Relaxed structures from a DFT study of the etch step (*NH)2(*O)SiF + H2O(g) → (*NH)(*O)SiF(OH) + *NH2 (H2O breaking the Si-N back bond; NH in place of two of the site's O neighbours) on α-cristobalite SiO2(101) with 4.9 single silanols per nm²

They can include metastable forms and reference structures, such as a clean host or a free molecule. Learned potentials proposed many of the starting structures, and made any amorphous part.

A slab (FH17N2O61Si32), relaxed in r2SCAN+rVV10 with the first 40 atoms held:
113
Lattice="12.8567 0 0 -2.0524 12.6918 0 0 0 22.5" pbc="T T F"
H 7.08 2.814 6
H 3.353 5.987 6
H -0.375 9.16 6
H 8.755 12.333 6
H 1.73 0.184 6.474
H 10.859 3.357 6.474
H 7.132 6.53 6.474
H 3.405 9.703 6.474
O 5.86 1.102 7.332
O 2.133 4.275 7.332
O 11.262 7.448 7.332
O 7.535 10.621 7.332
Si 6.589 2.542 7.355
Si 2.862 5.715 7.355
Si -0.866 8.888 7.355
Si 8.264 12.061 7.355
Si 2.254 0.295 7.843
O 9.267 0.518 7.774
Si 11.383 3.467 7.843
O 5.539 3.691 7.774
Si 7.656 6.64 7.843
O 1.812 6.864 7.774
Si 3.929 9.813 7.843
O 10.941 10.037 7.774
O 0 2.816 7.898
O 9.129 5.989 7.898
O 5.402 9.162 7.898
O 1.675 12.335 7.898
Si 5.232 0.017 8.345
O 2.383 1.84 8.29
Si 1.505 3.19 8.345
O 11.512 5.013 8.29
Si 10.634 6.363 8.345
O 7.785 8.186 8.29
Si 6.907 9.536 8.345
O 4.058 11.358 8.29
O 7.806 2.577 8.414
O 4.078 5.75 8.414
O 0.351 8.923 8.414
O 9.481 12.096 8.414
Si 10.78 11.24 8.849
Si 9.103 1.716 8.857
O 10.408 2.671 8.865
Si 5.378 4.891 8.853
O 6.679 5.848 8.863
Si 1.649 8.064 8.854
O 2.954 9.018 8.865
O -0.773 12.192 8.865
O 5.243 0.644 9.825
O 1.566 3.888 9.796
O 10.668 7.016 9.819
O 6.894 10.163 9.834
O 10.57 10.676 10.347
O 8.915 1.139 10.362
O 5.204 4.302 10.351
O 1.446 7.498 10.354
O 0.269 2.147 11.201
Si 0.938 3.616 11.247
O 9.185 5.383 11.224
Si 4.618 0.412 11.294
Si 10.001 6.779 11.262
O 5.531 8.474 11.317
Si 6.265 9.917 11.299
O 1.837 11.655 11.311
O 3.544 1.601 11.575
O -0.146 4.756 11.602
O 9.012 8.002 11.611
O 5.211 11.094 11.661
Si 9.517 1.371 11.852
Si 5.711 4.483 11.879
Si 1.953 7.659 11.885
Si -1.746 10.861 11.861
O 11.02 0.801 12.004
O -0.283 10.203 12.014
O 7.19 3.869 12.105
O 3.422 7.024 12.065
O 9.627 2.96 12.164
Si 12.556 1.127 12.324
Si 8.733 4.29 12.338
O 5.798 6.037 12.286
O 2.081 9.213 12.316
O -1.555 12.418 12.257
O 2.109 3.69 12.364
O 11.167 6.758 12.385
Si 4.951 7.412 12.403
O 7.461 9.984 12.389
Si 1.241 10.589 12.378
N 5.832 0.537 12.481
Si 3.36 2.731 12.72
Si -0.376 5.886 12.743
H 5.976 1.479 12.832
O 4.706 3.627 12.83
O 0.906 6.866 12.834
Si 8.78 9.125 12.757
O 10.059 10.117 12.841
Si 5.128 12.249 12.8
N 8.573 0.511 12.978
H 9.084 0.311 13.83
O -0.127 1.819 13.792
O 8.944 4.929 13.821
O 5.034 8.022 13.898
O 1.329 11.252 13.867
O 2.963 2.011 14.131
H 0.772 1.793 14.152
H 9.852 4.915 14.152
O -0.737 5.161 14.158
O 8.45 8.423 14.185
F 4.943 11.503 14.198
H 3.314 1.125 14.279
H -0.366 4.285 14.309
H 5.901 8.249 14.251
H 8.815 7.55 14.356
H 2.044 10.943 14.43

A slab (FH19N2O62Si32), relaxed in r2SCAN+rVV10 with the first 40 atoms held:
116
Lattice="12.8567 0 0 -2.0524 12.6918 0 0 0 22.5" pbc="T T F"
H 7.08 2.814 6
H 3.353 5.987 6
H -0.375 9.16 6
H 8.755 12.333 6
H 1.73 0.184 6.474
H 10.859 3.357 6.474
H 7.132 6.53 6.474
H 3.405 9.703 6.474
O 5.86 1.102 7.332
O 2.133 4.275 7.332
O 11.262 7.448 7.332
O 7.535 10.621 7.332
Si 6.589 2.542 7.355
Si 2.862 5.715 7.355
Si -0.866 8.888 7.355
Si 8.264 12.061 7.355
Si 2.254 0.295 7.843
O 9.267 0.518 7.774
Si 11.383 3.467 7.843
O 5.539 3.691 7.774
Si 7.656 6.64 7.843
O 1.812 6.864 7.774
Si 3.929 9.813 7.843
O 10.941 10.037 7.774
O 0 2.816 7.898
O 9.129 5.989 7.898
O 5.402 9.162 7.898
O 1.675 12.335 7.898
Si 5.232 0.017 8.345
O 2.383 1.84 8.29
Si 1.505 3.19 8.345
O 11.512 5.013 8.29
Si 10.634 6.363 8.345
O 7.785 8.186 8.29
Si 6.907 9.536 8.345
O 4.058 11.358 8.29
O 7.806 2.577 8.414
O 4.078 5.75 8.414
O 0.351 8.923 8.414
O 9.481 12.096 8.414
Si 1.648 8.062 8.848
Si 10.778 11.239 8.845
Si 9.106 1.716 8.858
O 10.408 2.674 8.864
Si 5.378 4.892 8.854
O 6.679 5.849 8.862
O 2.95 9.021 8.867
O -0.771 12.189 8.866
O 5.196 0.621 9.838
O 1.567 3.907 9.784
O 10.685 7.026 9.813
O 6.898 10.171 9.832
O 1.447 7.458 10.333
O 10.555 10.666 10.337
O 8.95 1.141 10.369
O 5.219 4.308 10.355
O 0.366 2.129 11.211
Si 0.977 3.623 11.247
O 9.218 5.381 11.207
Si 10.028 6.779 11.257
O 5.542 8.498 11.326
Si 6.292 9.931 11.308
Si 4.649 0.463 11.351
O 1.874 11.708 11.496
O -0.146 4.727 11.609
O 9.032 7.992 11.613
O 3.592 1.652 11.665
O 5.251 11.11 11.697
Si 9.588 1.38 11.847
Si -1.722 10.834 11.836
Si 5.751 4.508 11.874
Si 1.979 7.616 11.852
O -0.262 10.146 11.932
O 11.095 0.823 11.993
O 3.453 6.99 12.02
O 7.226 3.875 12.087
O 9.673 2.969 12.156
O -1.503 12.383 12.24
Si 12.639 1.11 12.328
O 2.158 3.764 12.336
Si 8.769 4.292 12.325
O 5.861 6.067 12.26
O 2.105 9.175 12.258
N 5.939 0.619 12.45
O 11.196 6.756 12.378
Si 4.969 7.412 12.388
O 7.5 9.986 12.386
Si 1.242 10.528 12.386
Si -0.356 5.871 12.739
H 6.094 1.567 12.776
Si 3.39 2.816 12.787
O 0.938 6.839 12.822
Si 8.812 9.116 12.759
O 10.103 10.095 12.841
Si 5.193 12.295 12.804
O 4.757 3.691 12.86
N 8.663 0.514 12.983
H 9.193 0.281 13.814
O -0.028 1.778 13.8
O 8.975 4.939 13.807
O 5 8.004 13.893
O 1.28 11.03 13.946
H 0.884 1.803 14.137
H 9.881 4.915 14.145
O 2.945 2.218 14.215
O -0.724 5.177 14.167
O 8.492 8.415 14.189
F 4.972 11.604 14.228
H 8.798 7.513 14.324
H 5.852 8.243 14.272
H -0.3 4.337 14.372
H 1.1 10.355 14.606
H 3.545 1.6 14.711
H 2.102 12.328 14.878
O 4.406 0.396 15.433
H 5.367 0.401 15.416

A slab (FH19N2O62Si32), relaxed in r2SCAN+rVV10 with the first 40 atoms held:
116
Lattice="12.8567 0 0 -2.0524 12.6918 0 0 0 22.5" pbc="T T F"
H 7.08 2.814 6
H 3.353 5.987 6
H -0.375 9.16 6
H 8.755 12.333 6
H 1.73 0.184 6.474
H 10.859 3.357 6.474
H 7.132 6.53 6.474
H 3.405 9.703 6.474
O 5.86 1.102 7.332
O 2.133 4.275 7.332
O 11.262 7.448 7.332
O 7.535 10.621 7.332
Si 6.589 2.542 7.355
Si 2.862 5.715 7.355
Si -0.866 8.888 7.355
Si 8.264 12.061 7.355
Si 2.254 0.295 7.843
O 9.267 0.518 7.774
Si 11.383 3.467 7.843
O 5.539 3.691 7.774
Si 7.656 6.64 7.843
O 1.812 6.864 7.774
Si 3.929 9.813 7.843
O 10.941 10.037 7.774
O 0 2.816 7.898
O 9.129 5.989 7.898
O 5.402 9.162 7.898
O 1.675 12.335 7.898
Si 5.232 0.017 8.345
O 2.383 1.84 8.29
Si 1.505 3.19 8.345
O 11.512 5.013 8.29
Si 10.634 6.363 8.345
O 7.785 8.186 8.29
Si 6.907 9.536 8.345
O 4.058 11.358 8.29
O 7.806 2.577 8.414
O 4.078 5.75 8.414
O 0.351 8.923 8.414
O 9.481 12.096 8.414
Si 10.776 11.241 8.841
Si 9.106 1.716 8.858
O 10.408 2.673 8.864
Si 5.378 4.891 8.854
O 6.679 5.848 8.863
Si 1.65 8.064 8.855
O 2.953 9.02 8.865
O -0.771 12.186 8.869
O 5.219 0.636 9.831
O 1.565 3.884 9.797
O 10.685 7.023 9.814
O 6.901 10.164 9.835
O 10.511 10.683 10.331
O 8.953 1.132 10.366
O 5.214 4.296 10.35
O 1.459 7.497 10.357
O 0.378 2.081 11.222
O 9.247 5.336 11.192
Si 4.655 0.402 11.327
Si 0.987 3.579 11.262
Si 10.038 6.744 11.258
O 5.582 8.449 11.318
Si 6.305 9.895 11.31
O 1.908 11.627 11.377
O -0.131 4.679 11.644
O 9.024 7.939 11.629
O 3.574 1.565 11.666
O 5.25 11.056 11.711
Si 9.586 1.349 11.848
O -0.271 10.13 11.839
Si -1.738 10.802 11.817
Si 5.752 4.465 11.87
Si 1.98 7.634 11.886
O 11.095 0.786 11.993
O 3.459 7.017 12.042
O 7.237 3.85 12.064
O 9.68 2.934 12.177
Si 12.635 1.074 12.341
Si 8.778 4.263 12.317
O 5.838 6.016 12.285
O 2.083 9.183 12.347
Si 1.212 10.534 12.345
O -1.507 12.337 12.293
O 2.173 3.692 12.352
O 11.211 6.726 12.371
Si 4.988 7.389 12.4
O 7.519 9.959 12.382
N 5.923 0.549 12.453
H 6.05 1.492 12.805
Si 3.405 2.736 12.783
O 4.776 3.604 12.84
Si -0.344 5.846 12.752
O 0.951 6.808 12.825
Si 8.814 9.074 12.765
O 10.118 10.039 12.834
Si 5.191 12.246 12.81
N 8.659 0.476 12.976
H 9.186 0.25 13.811
O -0.038 1.745 13.813
O 8.97 4.927 13.794
O 5.062 7.996 13.896
O 1.135 11.123 13.873
H 0.874 1.804 14.142
H 9.872 4.901 14.142
H 0.322 11.595 14.078
O 2.979 2.125 14.217
O -0.727 5.174 14.187
O 8.482 8.391 14.199
F 4.99 11.571 14.244
H 5.926 8.197 14.27
H -0.293 4.347 14.418
H 8.806 7.498 14.356
H 3.596 1.522 14.707
H 2.233 12.206 14.95
O 4.475 0.314 15.468
H 5.434 0.341 15.53

A slab (FH19N2O62Si32), relaxed in r2SCAN+rVV10 with the first 40 atoms held:
116
Lattice="12.8567 0 0 -2.0524 12.6918 0 0 0 22.5" pbc="T T F"
H 7.08 2.814 6
H 3.353 5.987 6
H -0.375 9.16 6
H 8.755 12.333 6
H 1.73 0.184 6.474
H 10.859 3.357 6.474
H 7.132 6.53 6.474
H 3.405 9.703 6.474
O 5.86 1.102 7.332
O 2.133 4.275 7.332
O 11.262 7.448 7.332
O 7.535 10.621 7.332
Si 6.589 2.542 7.355
Si 2.862 5.715 7.355
Si -0.866 8.888 7.355
Si 8.264 12.061 7.355
Si 2.254 0.295 7.843
O 9.267 0.518 7.774
Si 11.383 3.467 7.843
O 5.539 3.691 7.774
Si 7.656 6.64 7.843
O 1.812 6.864 7.774
Si 3.929 9.813 7.843
O 10.941 10.037 7.774
O 0 2.816 7.898
O 9.129 5.989 7.898
O 5.402 9.162 7.898
O 1.675 12.335 7.898
Si 5.232 0.017 8.345
O 2.383 1.84 8.29
Si 1.505 3.19 8.345
O 11.512 5.013 8.29
Si 10.634 6.363 8.345
O 7.785 8.186 8.29
Si 6.907 9.536 8.345
O 4.058 11.358 8.29
O 7.806 2.577 8.414
O 4.078 5.75 8.414
O 0.351 8.923 8.414
O 9.481 12.096 8.414
Si 1.649 8.062 8.849
Si 10.779 11.239 8.846
Si 9.105 1.716 8.859
O 10.408 2.673 8.864
Si 5.378 4.891 8.854
O 6.679 5.848 8.863
O 2.951 9.02 8.867
O -0.772 12.19 8.866
O 5.204 0.629 9.838
O 1.561 3.908 9.782
O 10.681 7.025 9.814
O 6.907 10.167 9.832
O 1.443 7.466 10.336
O 10.566 10.667 10.341
O 8.941 1.147 10.37
O 5.211 4.304 10.353
O 0.326 2.142 11.205
Si 0.952 3.631 11.238
O 9.207 5.382 11.208
Si 4.628 0.451 11.339
Si 10.015 6.782 11.255
O 5.516 8.499 11.308
Si 6.272 9.929 11.296
O 1.821 11.703 11.411
O -0.16 4.747 11.594
O 9.018 7.999 11.603
O 3.577 1.645 11.67
O 5.235 11.118 11.653
Si 9.554 1.381 11.858
Si 5.733 4.507 11.875
Si 1.961 7.635 11.86
Si -1.745 10.847 11.851
O 11.064 0.829 12.015
O 3.432 7.006 12.042
O -0.29 10.157 12.001
O 7.209 3.888 12.098
O 9.647 2.971 12.173
O -1.532 12.399 12.244
Si 12.608 1.125 12.33
O 2.132 3.762 12.33
Si 8.751 4.301 12.331
O 5.836 6.069 12.252
O 2.082 9.195 12.26
O 11.178 6.765 12.382
Si 4.955 7.42 12.385
O 7.464 9.972 12.393
Si 1.232 10.559 12.374
N 5.884 0.554 12.477
Si -0.372 5.88 12.734
Si 3.367 2.82 12.776
O 0.916 6.855 12.825
Si 8.786 9.114 12.755
O 10.06 10.115 12.842
Si 5.168 12.263 12.804
O 4.73 3.696 12.859
N 8.626 0.506 12.982
H 5.926 1.428 12.99
H 9.155 0.272 13.814
O -0.043 1.803 13.798
O 8.963 4.963 13.807
O 5.017 8.015 13.887
O 1.345 11.137 13.907
H 0.875 1.832 14.118
H 9.871 4.94 14.139
O 2.904 2.231 14.209
O -0.732 5.166 14.155
H 5.873 8.284 14.237
O 8.487 8.396 14.182
F 5.008 11.507 14.199
H -0.339 4.301 14.32
H 8.746 7.474 14.279
H 1.038 10.535 14.591
H 3.518 1.655 14.721
H 2.42 12.446 14.831
O 4.657 0.58 15.31
H 4.842 0.336 16.219

A slab (FH19N2O62Si32), relaxed in r2SCAN+rVV10 with the first 40 atoms held:
116
Lattice="12.8567 0 0 -2.0524 12.6918 0 0 0 22.5" pbc="T T F"
H 7.08 2.814 6
H 3.353 5.987 6
H -0.375 9.16 6
H 8.755 12.333 6
H 1.73 0.184 6.474
H 10.859 3.357 6.474
H 7.132 6.53 6.474
H 3.405 9.703 6.474
O 5.86 1.102 7.332
O 2.133 4.275 7.332
O 11.262 7.448 7.332
O 7.535 10.621 7.332
Si 6.589 2.542 7.355
Si 2.862 5.715 7.355
Si -0.866 8.888 7.355
Si 8.264 12.061 7.355
Si 2.254 0.295 7.843
O 9.267 0.518 7.774
Si 11.383 3.467 7.843
O 5.539 3.691 7.774
Si 7.656 6.64 7.843
O 1.812 6.864 7.774
Si 3.929 9.813 7.843
O 10.941 10.037 7.774
O 0 2.816 7.898
O 9.129 5.989 7.898
O 5.402 9.162 7.898
O 1.675 12.335 7.898
Si 5.232 0.017 8.345
O 2.383 1.84 8.29
Si 1.505 3.19 8.345
O 11.512 5.013 8.29
Si 10.634 6.363 8.345
O 7.785 8.186 8.29
Si 6.907 9.536 8.345
O 4.058 11.358 8.29
O 7.806 2.577 8.414
O 4.078 5.75 8.414
O 0.351 8.923 8.414
O 9.481 12.096 8.414
Si 5.38 4.893 8.846
Si 10.779 11.239 8.847
Si 9.103 1.715 8.856
O 10.406 2.672 8.864
O 6.68 5.85 8.863
Si 1.65 8.063 8.851
O 2.953 9.019 8.864
O -0.775 12.194 8.863
O 5.223 0.634 9.839
O 1.559 3.89 9.795
O 10.66 7.012 9.822
O 6.913 10.178 9.826
O 5.222 4.293 10.341
O 1.456 7.466 10.338
O 10.57 10.662 10.34
O 8.918 1.127 10.355
O 0.231 2.179 11.21
Si 0.919 3.639 11.244
Si 4.589 0.434 11.317
O 9.184 5.408 11.271
Si 10.002 6.804 11.275
O 5.501 8.513 11.278
Si 6.257 9.941 11.278
O 1.745 11.707 11.307
O 3.57 1.664 11.643
O -0.149 4.799 11.59
O 9.018 8.033 11.616
O 5.214 11.127 11.624
Si 9.52 1.365 11.844
Si 5.734 4.529 11.855
Si 1.967 7.676 11.861
Si -1.747 10.865 11.852
O 11.02 0.791 12.014
O -0.305 10.171 12.034
O 9.628 2.958 12.127
O 7.191 3.893 12.146
O 3.432 7.033 12.072
O 5.844 6.092 12.211
O 2.102 9.244 12.211
O -1.538 12.427 12.207
Si 12.559 1.124 12.32
O 2.082 3.713 12.365
Si 8.746 4.286 12.356
O 11.17 6.794 12.396
Si 4.964 7.441 12.373
O 7.434 9.991 12.39
Si 1.22 10.592 12.364
N 5.8 0.486 12.507
Si -0.365 5.927 12.737
Si 3.37 2.824 12.758
O 4.7 3.757 12.844
O 0.916 6.906 12.828
Si 8.769 9.16 12.755
O 10.035 10.163 12.84
Si 5.128 12.251 12.788
N 8.579 0.509 12.977
H 5.725 1.224 13.204
H 9.139 0.217 13.77
O -0.11 1.776 13.803
O 8.968 4.852 13.868
O 5.084 8.031 13.873
O 1.287 11.153 13.885
H 0.768 1.685 14.197
O 3.033 2.215 14.224
H 9.889 4.885 14.163
O -0.723 5.202 14.155
H 5.961 8.258 14.203
O 8.429 8.475 14.191
F 4.981 11.498 14.191
H 2.157 11.248 14.28
H -0.271 4.375 14.353
H 8.938 7.708 14.464
H 5.923 3.096 14.619
H 3.787 1.995 14.786
O 5.764 2.227 15.007
H 6.506 2.058 15.595

A slab (FH19N2O62Si32), relaxed in r2SCAN+rVV10 with the first 40 atoms held:
116
Lattice="12.8567 0 0 -2.0524 12.6918 0 0 0 22.5" pbc="T T F"
H 7.08 2.814 6
H 3.353 5.987 6
H -0.375 9.16 6
H 8.755 12.333 6
H 1.73 0.184 6.474
H 10.859 3.357 6.474
H 7.132 6.53 6.474
H 3.405 9.703 6.474
O 5.86 1.102 7.332
O 2.133 4.275 7.332
O 11.262 7.448 7.332
O 7.535 10.621 7.332
Si 6.589 2.542 7.355
Si 2.862 5.715 7.355
Si -0.866 8.888 7.355
Si 8.264 12.061 7.355
Si 2.254 0.295 7.843
O 9.267 0.518 7.774
Si 11.383 3.467 7.843
O 5.539 3.691 7.774
Si 7.656 6.64 7.843
O 1.812 6.864 7.774
Si 3.929 9.813 7.843
O 10.941 10.037 7.774
O 0 2.816 7.898
O 9.129 5.989 7.898
O 5.402 9.162 7.898
O 1.675 12.335 7.898
Si 5.232 0.017 8.345
O 2.383 1.84 8.29
Si 1.505 3.19 8.345
O 11.512 5.013 8.29
Si 10.634 6.363 8.345
O 7.785 8.186 8.29
Si 6.907 9.536 8.345
O 4.058 11.358 8.29
O 7.806 2.577 8.414
O 4.078 5.75 8.414
O 0.351 8.923 8.414
O 9.481 12.096 8.414
Si 1.651 8.066 8.85
Si 9.097 1.707 8.871
O 10.406 2.662 8.869
Si 5.38 4.894 8.85
O 6.682 5.849 8.864
O 2.953 9.022 8.864
Si 10.782 11.239 8.853
O -0.773 12.195 8.865
O 5.23 0.722 9.788
O 1.566 3.864 9.808
O 10.703 6.976 9.831
O 6.85 10.213 9.812
O 1.46 7.497 10.346
O 8.87 1.126 10.381
O 5.212 4.324 10.355
O 10.611 10.667 10.354
Si 4.571 0.566 11.245
O 0.246 2.139 11.224
O 9.314 5.251 11.24
Si 0.913 3.609 11.252
Si 10.083 6.678 11.283
Si 6.444 9.878 11.333
O 1.984 11.735 11.337
O 5.715 8.436 11.354
O 3.39 1.645 11.533
O -0.15 4.771 11.587
O 9.055 7.85 11.653
O 11.007 0.711 11.856
Si 9.5 1.281 11.878
Si 5.712 4.493 11.885
Si 2.021 7.682 11.855
Si -1.646 10.834 11.853
O 3.501 7.055 11.986
O -0.138 10.288 11.951
O 5.495 11.004 12.019
H 6.72 0.822 12.051
O 7.191 3.861 12.102
O 7.777 9.975 12.227
Si 12.506 1.078 12.296
O 9.589 2.851 12.282
O 2.181 9.241 12.254
O -1.564 12.393 12.285
N 5.774 0.958 12.388
O 2.05 3.727 12.405
Si 8.748 4.226 12.364
O 5.828 6.024 12.35
O 11.24 6.743 12.411
Si 5.014 7.422 12.414
Si 1.378 10.636 12.368
Si 3.3 2.76 12.719
H 5.756 1.889 12.782
O 4.661 3.648 12.801
Si -0.288 5.892 12.756
O 0.995 6.876 12.818
Si 8.961 9.031 12.757
O 10.292 9.948 12.843
N 8.593 0.511 13.116
Si 5.752 11.716 13.468
H 3.87 12.615 13.747
O 12.563 1.764 13.777
O 8.922 4.903 13.838
H 8.616 1.109 13.937
O 5.012 8.058 13.899
O 1.466 11.254 13.872
O 2.984 2.022 14.134
H 9.821 4.901 14.192
O -0.598 5.174 14.182
O 8.562 8.406 14.198
H 3.273 1.11 14.251
H 0.535 1.641 14.256
H -0.222 4.302 14.332
H 8.745 7.471 14.336
H 5.832 8.375 14.291
H 2.322 11.141 14.312
O 4.363 11.932 14.276
F 6.591 10.802 14.451

A slab (FH19N2O62Si32), relaxed in r2SCAN+rVV10 with the first 40 atoms held:
116
Lattice="12.8567 0 0 -2.0524 12.6918 0 0 0 22.5" pbc="T T F"
H 7.08 2.814 6
H 3.353 5.987 6
H -0.375 9.16 6
H 8.755 12.333 6
H 1.73 0.184 6.474
H 10.859 3.357 6.474
H 7.132 6.53 6.474
H 3.405 9.703 6.474
O 5.86 1.102 7.332
O 2.133 4.275 7.332
O 11.262 7.448 7.332
O 7.535 10.621 7.332
Si 6.589 2.542 7.355
Si 2.862 5.715 7.355
Si -0.866 8.888 7.355
Si 8.264 12.061 7.355
Si 2.254 0.295 7.843
O 9.267 0.518 7.774
Si 11.383 3.467 7.843
O 5.539 3.691 7.774
Si 7.656 6.64 7.843
O 1.812 6.864 7.774
Si 3.929 9.813 7.843
O 10.941 10.037 7.774
O 0 2.816 7.898
O 9.129 5.989 7.898
O 5.402 9.162 7.898
O 1.675 12.335 7.898
Si 5.232 0.017 8.345
O 2.383 1.84 8.29
Si 1.505 3.19 8.345
O 11.512 5.013 8.29
Si 10.634 6.363 8.345
O 7.785 8.186 8.29
Si 6.907 9.536 8.345
O 4.058 11.358 8.29
O 7.806 2.577 8.414
O 4.078 5.75 8.414
O 0.351 8.923 8.414
O 9.481 12.096 8.414
Si 5.382 4.895 8.847
Si 1.651 8.067 8.849
Si 9.094 1.707 8.867
O 10.406 2.66 8.87
O 6.682 5.853 8.862
O 2.953 9.024 8.863
Si 10.781 11.238 8.852
O -0.775 12.197 8.867
O 5.216 0.722 9.788
O 1.557 3.826 9.828
O 10.716 6.99 9.825
O 6.864 10.229 9.805
O 1.477 7.491 10.346
O 8.837 1.121 10.369
O 5.238 4.319 10.35
O 10.611 10.657 10.35
O 9.383 5.23 11.225
Si 4.588 0.589 11.263
Si 0.95 3.613 11.302
Si 10.113 6.674 11.28
O 5.72 8.461 11.334
Si 6.461 9.895 11.326
O 0.253 2.159 11.353
O 1.993 11.763 11.382
O 3.413 1.669 11.575
O -0.096 4.794 11.623
O 11.009 0.643 11.73
O 9.054 7.815 11.662
Si 9.519 1.256 11.843
Si 2.059 7.696 11.846
Si -1.637 10.803 11.845
Si 5.772 4.512 11.867
O -0.123 10.273 11.922
H 6.763 0.888 11.958
O 3.535 7.058 11.978
O 5.524 11.026 12.014
O 7.248 3.871 12.079
O 9.642 2.824 12.245
O 2.219 9.258 12.222
O 7.798 9.966 12.219
Si 12.466 1.028 12.303
Si 8.81 4.204 12.344
O 5.895 6.052 12.302
O -1.583 12.355 12.311
N 5.836 0.982 12.353
O 2.105 3.741 12.433
O 11.271 6.761 12.405
Si 5.051 7.429 12.395
Si 1.384 10.633 12.372
H 5.805 1.877 12.821
Si 3.378 2.8 12.755
O 4.724 3.704 12.805
Si -0.249 5.934 12.77
O 1.037 6.912 12.83
Si 8.967 9.007 12.753
O 10.314 9.902 12.836
N 8.646 0.512 13.119
Si 5.768 11.736 13.465
H 3.897 12.644 13.729
O 12.442 1.667 13.804
O 8.998 4.863 13.824
H 8.625 1.148 13.911
O 5.06 8.049 13.886
O 1.41 11.191 13.897
O 3.289 2.095 14.208
H 9.902 4.866 14.166
O -0.574 5.261 14.215
O 8.55 8.4 14.198
H 2.866 1.233 14.27
H 5.886 8.357 14.273
H 2.274 11.185 14.332
O 4.38 11.962 14.267
H 8.764 7.476 14.36
F 6.6 10.811 14.448
H 12.332 1.054 14.535
H 0.019 4.576 14.536

A slab (FH19N2O62Si32), relaxed in r2SCAN+rVV10 with the first 40 atoms held:
116
Lattice="12.8567 0 0 -2.0524 12.6918 0 0 0 22.5" pbc="T T F"
H 7.08 2.814 6
H 3.353 5.987 6
H -0.375 9.16 6
H 8.755 12.333 6
H 1.73 0.184 6.474
H 10.859 3.357 6.474
H 7.132 6.53 6.474
H 3.405 9.703 6.474
O 5.86 1.102 7.332
O 2.133 4.275 7.332
O 11.262 7.448 7.332
O 7.535 10.621 7.332
Si 6.589 2.542 7.355
Si 2.862 5.715 7.355
Si -0.866 8.888 7.355
Si 8.264 12.061 7.355
Si 2.254 0.295 7.843
O 9.267 0.518 7.774
Si 11.383 3.467 7.843
O 5.539 3.691 7.774
Si 7.656 6.64 7.843
O 1.812 6.864 7.774
Si 3.929 9.813 7.843
O 10.941 10.037 7.774
O 0 2.816 7.898
O 9.129 5.989 7.898
O 5.402 9.162 7.898
O 1.675 12.335 7.898
Si 5.232 0.017 8.345
O 2.383 1.84 8.29
Si 1.505 3.19 8.345
O 11.512 5.013 8.29
Si 10.634 6.363 8.345
O 7.785 8.186 8.29
Si 6.907 9.536 8.345
O 4.058 11.358 8.29
O 7.806 2.577 8.414
O 4.078 5.75 8.414
O 0.351 8.923 8.414
O 9.481 12.096 8.414
Si 5.376 4.893 8.848
Si 1.65 8.067 8.846
Si 9.097 1.706 8.872
O 10.405 2.663 8.868
O 6.68 5.847 8.866
O 2.954 9.021 8.865
Si 10.783 11.24 8.851
O -0.772 12.197 8.864
O 5.25 0.726 9.786
O 1.589 3.873 9.801
O 10.679 6.962 9.844
O 6.845 10.208 9.814
O 5.182 4.314 10.345
O 1.448 7.496 10.34
O 8.884 1.112 10.378
O 10.632 10.671 10.355
O 0.293 2.116 11.187
Si 0.956 3.585 11.247
Si 4.625 0.519 11.251
O 9.362 5.257 11.344
Si 10.14 6.677 11.338
Si 6.5 9.862 11.348
O 2.079 11.674 11.31
O 5.795 8.407 11.384
O 3.423 1.566 11.564
O -0.112 4.73 11.608
O 11.046 0.7 11.824
Si 2.066 7.648 11.827
O 9.132 7.842 11.775
Si -1.586 10.843 11.837
Si 9.536 1.269 11.867
Si 5.727 4.434 11.861
O 3.554 7.022 11.873
O -0.077 10.292 11.904
O 7.205 3.788 11.99
H 6.77 0.756 12.052
O 5.543 10.96 12.068
O 7.863 10.004 12.186
Si 12.543 1.072 12.268
O 9.615 2.834 12.273
O 2.227 9.197 12.266
Si 1.438 10.602 12.346
O -1.508 12.4 12.275
N 5.828 0.896 12.398
O 2.104 3.681 12.388
Si 8.732 4.185 12.381
O 5.838 5.956 12.368
O 11.343 6.731 12.415
Si 5.054 7.368 12.376
Si 3.334 2.703 12.726
H 5.817 1.834 12.776
O 4.703 3.579 12.799
Si -0.208 5.854 12.778
O 1.089 6.825 12.821
Si 9.027 9.081 12.804
O 10.378 9.97 12.853
N 8.652 0.492 13.117
Si 5.832 11.696 13.495
O -0.273 1.783 13.74
O 5.099 8.067 13.839
O 1.516 11.236 13.847
H 3.948 12.574 13.79
H 8.668 1.105 13.928
O 8.705 4.744 13.899
H 0.558 1.69 14.22
O 3.008 1.987 14.151
H -0.385 4.183 14.24
O -0.432 5.145 14.218
H 3.269 1.066 14.26
H 9.462 5.215 14.256
O 8.662 8.529 14.275
H 2.367 11.123 14.295
O 4.456 11.908 14.326
F 6.718 10.82 14.483
H 4.872 7.549 14.613
H 8.004 9.036 14.761
